Relaxed structures from a DFT study of these cases:
- SiH3(NSi2H6) adsorbed on amorphous Si3N4 with 4.3 NH2 and 4.3 NH per nm²
- the reaction N-H* + SiH3(NSi2H6) → N-SiH2(NSi2H6)* + H2 on amorphous Si3N4 with 4.3 NH2 and 4.3 NH per nm²
- the reaction N-H* + SiH3(NSi2H6) → N-SiH3* + disilazane on amorphous Si3N4 with 4.3 NH2 and 4.3 NH per nm²

They can include metastable forms and reference structures, such as a clean host or a free molecule. Learned potentials proposed many of the starting structures, and made any amorphous part.

A slab (H35N47Si34), relaxed in r2SCAN+rVV10 with the first 39 atoms held:
116
Lattice="10.7284 0 0 0.5929 10.8538 0 0 0 30" pbc="T T F"
H 2.188 4.547 6
H 5.754 2.33 6.18
H 10.494 4.261 6.169
H 3.997 7.335 6.398
H 6.981 8.052 6.417
H 3.483 2.948 6.589
H 6.258 10.457 6.727
H 5.228 4.859 6.786
Si 1.007 4.577 6.898
H 1.956 8.568 7.009
H 10.335 1.802 7.178
N 3.734 6.919 7.282
Si 5.192 1.868 7.478
N 3.711 2.662 7.536
N 8.811 6.255 7.483
H 2.967 10.382 7.474
N 5.474 0.144 7.553
H 8.732 0.884 7.606
H 11.187 8.916 7.608
N 0.959 6.191 7.706
Si 7.428 7.49 7.714
N 8.138 0.096 7.828
Si 4.791 5.75 7.882
Si 2.231 7.385 7.867
N 10.335 8.554 8.019
N 1.193 3.546 8.275
Si 10.277 6.88 8.401
N 3.258 10.443 8.433
Si 10.619 2.415 8.501
N 6.178 6.616 8.522
Si 6.697 0.455 8.707
N 6.376 2.136 8.839
Si 2.889 3.427 8.774
Si 9.291 9.658 8.783
Si 8.696 4.95 8.914
N 7.897 8.588 8.904
N 9.094 3.269 8.985
N 3.942 4.813 9.137
N 2.371 7.853 9.543
Si 2.26 0.795 9.616
N 0.538 1.133 9.555
Si 3.487 9.261 9.627
Si 7.497 3.029 9.838
N 9.804 5.959 9.787
N 7.273 4.74 9.89
N 3.065 2.266 10.007
N 4.98 8.624 9.999
Si 6.639 8.916 10.04
Si 6.425 6.199 10.216
N 7.1 10.531 10.344
N 9.642 10.517 10.316
Si 3.915 5.099 10.823
N 3.429 10.558 10.804
Si 10.523 0.266 10.893
Si 1.96 7.071 11.095
N 7.04 7.588 11.096
N 5.012 6.284 11.247
N 2.288 5.346 11.266
Si 10.035 5.746 11.449
N 7.788 2.462 11.459
Si 8.421 10.34 11.513
Si 3.646 2.454 11.633
N 4.623 3.798 11.605
Si 4.7 7.943 11.614
N 0.966 9.682 11.609
N 10.53 4.117 11.835
N 11.106 7.06 11.757
N 3.032 7.989 12.143
N 4.74 1.274 12.24
N 10.482 1.359 12.257
Si 9.435 2.774 12.277
Si 4.385 10.706 12.256
Si 1.458 4.264 12.4
Si 10.635 8.582 12.427
N 8.955 8.866 12.381
Si 6.449 1.782 12.543
H 5.088 4.021 12.48
N 8.717 6.018 12.504
Si 7.917 7.508 12.545
N 2.22 2.708 12.613
N 5.267 9.277 12.581
Si 2.148 9.369 12.836
N 7.383 0.395 12.9
Si 1.265 1.387 13.224
H 8.592 5.331 13.239
N 2.953 10.832 13.307
H 5.744 9.109 13.46
H 1.435 6.09 13.749
H 7.849 10.679 13.724
N 6.19 2.883 13.827
N 9.016 3.202 13.908
N 1.515 5.091 13.924
N 0.864 8.821 13.873
N 7.034 7.631 14.036
H 6.935 3.452 14.199
H 6.433 6.852 14.279
H 8.6 2.451 14.446
H 5.407 2.754 14.447
H 9.836 3.51 14.424
H 0.948 8.189 14.656
N 0.752 1.722 14.84
H 7.617 7.843 14.836
H 10.64 1.213 15.087
H 10.008 6.776 15.357
H 1.466 1.473 15.516
Si 1.666 4.793 15.596
H 2.553 3.651 15.906
H 2.247 6.05 16.148
N 10.889 4.556 16.455
H 8.38 5.387 16.472
Si 9.781 5.886 16.526
H 9.465 2.32 16.877
Si 10.521 3.194 17.457
H 1.006 2.391 17.731
H 9.933 6.693 17.763
H 9.98 3.696 18.749

A slab (H35N47Si34), relaxed in r2SCAN+rVV10 with the first 39 atoms held:
116
Lattice="10.7284 0 0 0.5929 10.8538 0 0 0 30" pbc="T T F"
H 2.188 4.547 6
H 5.754 2.33 6.18
H 10.494 4.26 6.169
H 3.997 7.335 6.398
H 6.981 8.052 6.418
H 3.483 2.948 6.589
H 6.258 10.457 6.727
H 5.228 4.858 6.786
Si 1.007 4.578 6.898
H 1.956 8.568 7.009
H 10.335 1.802 7.178
N 3.734 6.919 7.282
Si 5.192 1.868 7.478
N 3.711 2.662 7.536
N 8.811 6.255 7.483
H 2.967 10.382 7.474
N 5.474 0.144 7.553
H 8.732 0.884 7.606
H 11.187 8.916 7.608
N 0.959 6.191 7.706
Si 7.428 7.49 7.714
N 8.138 0.096 7.828
Si 4.791 5.75 7.882
Si 2.231 7.385 7.867
N 10.335 8.554 8.019
N 1.193 3.546 8.275
Si 10.277 6.88 8.401
N 3.258 10.443 8.433
Si 10.619 2.415 8.501
N 6.178 6.616 8.522
Si 6.696 0.455 8.708
N 6.376 2.136 8.839
Si 2.89 3.427 8.774
Si 9.291 9.658 8.783
Si 8.696 4.95 8.914
N 7.897 8.588 8.904
N 9.094 3.269 8.985
N 3.942 4.813 9.137
N 2.371 7.853 9.543
Si 2.259 0.794 9.617
N 0.537 1.135 9.56
Si 3.486 9.261 9.628
Si 7.497 3.029 9.84
N 9.8 5.963 9.786
N 7.275 4.74 9.893
N 3.065 2.266 10.007
N 4.979 8.625 10
Si 6.639 8.916 10.041
Si 6.424 6.2 10.216
N 7.101 10.53 10.344
N 9.645 10.518 10.318
Si 3.917 5.099 10.819
N 3.427 10.558 10.805
Si 10.525 0.267 10.901
Si 1.96 7.067 11.097
N 7.039 7.587 11.098
N 2.286 5.339 11.248
N 5.011 6.285 11.246
Si 10.028 5.75 11.447
N 7.788 2.459 11.46
Si 8.422 10.338 11.512
Si 3.653 2.452 11.629
N 4.629 3.797 11.599
Si 4.697 7.944 11.616
N 0.964 9.681 11.617
N 10.519 4.119 11.827
N 11.106 7.055 11.761
N 3.03 7.986 12.145
N 4.739 1.271 12.242
N 10.489 1.361 12.267
Si 9.43 2.771 12.286
Si 4.376 10.706 12.261
Si 1.443 4.256 12.371
Si 10.633 8.579 12.428
N 8.954 8.863 12.379
Si 6.449 1.776 12.545
H 5.104 4.021 12.469
N 8.727 6.027 12.52
N 2.232 2.718 12.613
Si 7.912 7.509 12.55
N 5.263 9.278 12.583
Si 2.144 9.365 12.847
N 7.384 0.391 12.901
Si 1.269 1.402 13.246
H 8.581 5.321 13.235
N 2.944 10.833 13.311
H 5.743 9.115 13.462
H 7.848 10.67 13.722
N 6.193 2.878 13.828
N 9.015 3.216 13.914
N 1.474 5.031 13.93
H 1.058 5.958 13.853
N 0.857 8.809 13.881
N 7.018 7.629 14.036
H 6.932 3.461 14.189
H 6.354 6.889 14.232
H 8.601 2.454 14.441
H 5.401 2.768 14.44
H 9.872 3.461 14.408
H 4.118 5.495 14.361
H 0.951 8.149 14.64
N 0.752 1.802 14.837
H 7.6 7.755 14.855
Si 2.824 5.06 14.979
H 0.064 1.162 15.214
H 3.817 8.301 15.174
H 1.504 1.899 15.507
H 3.051 3.71 15.557
N 2.508 6.234 16.222
Si 3.628 7.54 16.434
H 10.653 6.869 16.493
H 4.964 7.046 16.865
Si 1.032 6.092 17.119
H 0.629 4.665 17.157
H 3.09 8.446 17.479
H 1.222 6.603 18.498
